Relaxed structures from a DFT study of the step Me* + H* → CH4 (earlier: CH4 dissociates at a bond to H) on bare Ru(0001)

They can include metastable forms, forms that only their symmetry keeps from distorting, and reference structures, such as a clean host or a free molecule. Many lattices were held, and may come from another functional. Learned potentials proposed many of the starting structures, and made any amorphous part.

A slab (1 C, 4 H and 64 Ru atoms), relaxed in r2SCAN+rVV10 with the first 32 atoms held:
69
Lattice="10.788 0 0 -5.394 9.3427 0 0 0 19" pbc="T T F"
Ru 0 1.557 4.75
Ru 2.697 1.557 4.75
Ru 5.394 1.557 4.75
Ru 8.091 1.557 4.75
Ru -1.348 3.893 4.75
Ru 1.349 3.893 4.75
Ru 4.046 3.893 4.75
Ru 6.743 3.893 4.75
Ru -2.697 6.229 4.75
Ru 0 6.229 4.75
Ru 2.697 6.229 4.75
Ru 5.394 6.229 4.75
Ru -4.045 8.564 4.75
Ru -1.348 8.564 4.75
Ru 1.349 8.564 4.75
Ru 4.046 8.564 4.75
Ru 1.349 0.779 6.876
Ru 4.045 0.779 6.876
Ru 6.743 0.779 6.876
Ru 9.44 0.779 6.876
Ru 0 3.114 6.876
Ru 2.697 3.114 6.876
Ru 5.394 3.114 6.876
Ru 8.091 3.114 6.876
Ru -1.348 5.45 6.876
Ru 1.349 5.45 6.876
Ru 4.046 5.45 6.876
Ru 6.743 5.45 6.876
Ru -2.697 7.786 6.876
Ru 0 7.786 6.876
Ru 2.697 7.786 6.876
Ru 5.394 7.786 6.876
Ru 0.004 1.548 8.989
Ru 5.403 1.547 8.998
Ru 8.101 1.548 8.997
Ru 2.709 1.554 9.004
Ru -1.335 3.893 9.006
Ru 1.354 3.882 9
Ru 4.049 3.893 8.998
Ru 6.751 3.889 8.995
Ru -2.688 6.227 8.988
Ru 0.005 6.222 9.01
Ru 2.709 6.223 8.996
Ru 5.399 6.226 9.004
Ru -4.036 8.555 9.009
Ru -1.347 8.563 8.994
Ru 1.355 8.564 8.998
Ru 4.062 8.565 8.993
Ru 1.356 0.777 11.046
Ru 4.043 0.787 11.045
Ru 6.749 0.816 11.04
Ru 9.449 0.789 11.042
Ru 2.717 3.101 11.047
Ru 5.395 3.113 11.043
Ru 8.082 3.106 11.047
Ru 4.076 5.424 11.046
Ru 6.747 5.447 11.045
Ru -2.701 7.782 11.046
Ru 5.41 7.783 11.047
Ru -0.006 3.079 11.065
Ru -1.392 5.429 11.071
Ru 1.375 5.485 11.11
Ru 0.021 7.785 11.08
Ru 2.687 7.775 11.068
H -0.027 4.623 12.099
C 1.396 7.064 12.786
H 0.477 7.587 13.162
H 2.262 7.659 13.172
H 1.433 6.095 13.318

A slab (1 C, 4 H and 64 Ru atoms), relaxed in rev-vdW-DF2 with the first 32 atoms held:
69
Lattice="10.788 0 0 -5.394 9.3427 0 0 0 19" pbc="T T F"
Ru 0 1.557 4.75
Ru 2.697 1.557 4.75
Ru 5.394 1.557 4.75
Ru 8.091 1.557 4.75
Ru -1.348 3.893 4.75
Ru 1.349 3.893 4.75
Ru 4.046 3.893 4.75
Ru 6.743 3.893 4.75
Ru -2.697 6.229 4.75
Ru 0 6.229 4.75
Ru 2.697 6.229 4.75
Ru 5.394 6.229 4.75
Ru -4.045 8.564 4.75
Ru -1.348 8.564 4.75
Ru 1.349 8.564 4.75
Ru 4.046 8.564 4.75
Ru 1.349 0.779 6.876
Ru 4.045 0.779 6.876
Ru 6.743 0.779 6.876
Ru 9.44 0.779 6.876
Ru 0 3.114 6.876
Ru 2.697 3.114 6.876
Ru 5.394 3.114 6.876
Ru 8.091 3.114 6.876
Ru -1.348 5.45 6.876
Ru 1.349 5.45 6.876
Ru 4.046 5.45 6.876
Ru 6.743 5.45 6.876
Ru -2.697 7.786 6.876
Ru 0 7.786 6.876
Ru 2.697 7.786 6.876
Ru 5.394 7.786 6.876
Ru 0.003 1.548 8.996
Ru 5.401 1.548 9.003
Ru 8.099 1.55 9.002
Ru 2.708 1.555 9.01
Ru -1.338 3.893 9.011
Ru 1.353 3.883 9.006
Ru 4.047 3.894 9.004
Ru 6.75 3.89 9.001
Ru -2.689 6.228 8.993
Ru 0.003 6.224 9.014
Ru 2.708 6.223 9.002
Ru 5.397 6.226 9.009
Ru -4.038 8.556 9.015
Ru -1.349 8.564 8.999
Ru 1.353 8.565 9.004
Ru 4.06 8.566 8.999
Ru 1.354 0.778 11.063
Ru 4.043 0.786 11.062
Ru 6.747 0.817 11.058
Ru 9.447 0.787 11.059
Ru -0.005 3.083 11.079
Ru 2.714 3.104 11.064
Ru 5.394 3.113 11.059
Ru 8.081 3.107 11.063
Ru -1.392 5.432 11.086
Ru 4.074 5.425 11.062
Ru 6.746 5.447 11.061
Ru 1.374 5.481 11.12
Ru -2.699 7.783 11.062
Ru 0.016 7.787 11.095
Ru 2.689 7.778 11.083
Ru 5.407 7.784 11.063
H -0.038 4.621 12.137
C 1.393 7.068 12.797
H 0.466 7.594 13.179
H 2.265 7.667 13.19
H 1.431 6.091 13.331

A slab (1 C, 4 H and 64 Ru atoms), relaxed in PBEsol with the first 32 atoms held:
69
Lattice="10.788 0 0 -5.394 9.3427 0 0 0 19" pbc="T T F"
Ru 0 1.557 4.75
Ru 2.697 1.557 4.75
Ru 5.394 1.557 4.75
Ru 8.091 1.557 4.75
Ru -1.348 3.893 4.75
Ru 1.349 3.893 4.75
Ru 4.046 3.893 4.75
Ru 6.743 3.893 4.75
Ru -2.697 6.229 4.75
Ru 0 6.229 4.75
Ru 2.697 6.229 4.75
Ru 5.394 6.229 4.75
Ru -4.045 8.564 4.75
Ru -1.348 8.564 4.75
Ru 1.349 8.564 4.75
Ru 4.046 8.564 4.75
Ru 1.349 0.779 6.876
Ru 4.045 0.779 6.876
Ru 6.743 0.779 6.876
Ru 9.44 0.779 6.876
Ru 0 3.114 6.876
Ru 2.697 3.114 6.876
Ru 5.394 3.114 6.876
Ru 8.091 3.114 6.876
Ru -1.348 5.45 6.876
Ru 1.349 5.45 6.876
Ru 4.046 5.45 6.876
Ru 6.743 5.45 6.876
Ru -2.697 7.786 6.876
Ru 0 7.786 6.876
Ru 2.697 7.786 6.876
Ru 5.394 7.786 6.876
Ru 0.004 1.548 8.972
Ru 5.403 1.547 8.98
Ru 8.1 1.548 8.978
Ru 2.709 1.555 8.985
Ru -1.336 3.893 8.985
Ru 1.354 3.882 8.978
Ru 4.047 3.894 8.98
Ru 6.75 3.889 8.976
Ru -2.688 6.228 8.97
Ru 0.003 6.222 8.988
Ru 2.709 6.223 8.976
Ru 5.398 6.226 8.985
Ru -4.037 8.555 8.989
Ru -1.349 8.564 8.974
Ru 1.355 8.567 8.977
Ru 4.062 8.566 8.975
Ru 1.358 0.777 11.01
Ru 4.039 0.789 11.011
Ru 6.75 0.819 11.007
Ru 9.447 0.791 11.009
Ru -0.008 3.084 11.027
Ru 2.716 3.101 11.012
Ru 5.393 3.113 11.007
Ru 8.083 3.105 11.011
Ru -1.392 5.426 11.035
Ru 4.077 5.424 11.012
Ru 6.746 5.448 11.009
Ru -2.704 7.784 11.011
Ru 0.02 7.785 11.046
Ru 2.686 7.776 11.036
Ru 5.41 7.783 11.012
Ru 1.37 5.49 11.075
H -0.026 4.628 12.062
C 1.384 7.061 12.684
H 0.455 7.608 13.062
H 2.268 7.671 13.067
H 1.416 6.1 13.255
